Relaxed crystal structures

CuHg2InTe4 (Pmn21), relaxed in r2SCAN+rVV10:
{"group": "Pmn2_1", "cell": {"a": 8.948, "b": 7.803, "c": 7.411}, "sites": [["Cu", "2a", 0, 0.1638, 0], ["Hg", "4b", 0.2492, 0.3294, 0.4946], ["In", "2a", 0, 0.8341, 0.4994], ["Te", "2a", 0, 0.1642, 0.6528], ["Te", "2a", 0, 0.8569, 0.1195], ["Te", "4b", 0.2328, 0.3251, 0.1128]]}

CuCd2GaTe4 (Pmn21), relaxed in r2SCAN+rVV10:
{"group": "Pmn2_1", "cell": {"a": 8.755, "b": 7.688, "c": 7.279}, "sites": [["Cu", "2a", 0, 0.1588, 0], ["Cd", "4b", 0.2477, 0.3273, 0.4944], ["Ga", "2a", 0, 0.8319, 0.4996], ["Te", "2a", 0, 0.1446, 0.6463], ["Te", "2a", 0, 0.852, 0.1379], ["Te", "4b", 0.2442, 0.3209, 0.1069]]}

CuCd2AlTe4 (Pmn21), relaxed in r2SCAN+rVV10:
{"group": "Pmn2_1", "cell": {"a": 8.765, "b": 7.677, "c": 7.287}, "sites": [["Cu", "2a", 0, 0.1584, 0], ["Cd", "4b", 0.248, 0.3281, 0.4954], ["Al", "2a", 0, 0.8323, 0.5006], ["Te", "2a", 0, 0.145, 0.6463], ["Te", "2a", 0, 0.8513, 0.1402], ["Te", "4b", 0.245, 0.3196, 0.1081]]}

CuMg2AlTe4 (Pmn21), relaxed in r2SCAN+rVV10:
{"group": "Pmn2_1", "cell": {"a": 8.742, "b": 7.629, "c": 7.237}, "sites": [["Cu", "2a", 0, 0.1596, 0], ["Mg", "4b", 0.2486, 0.3279, 0.4989], ["Al", "2a", 0, 0.8321, 0.5016], ["Te", "2a", 0, 0.1488, 0.6425], ["Te", "2a", 0, 0.8471, 0.1387], ["Te", "4b", 0.2464, 0.3226, 0.1131]]}
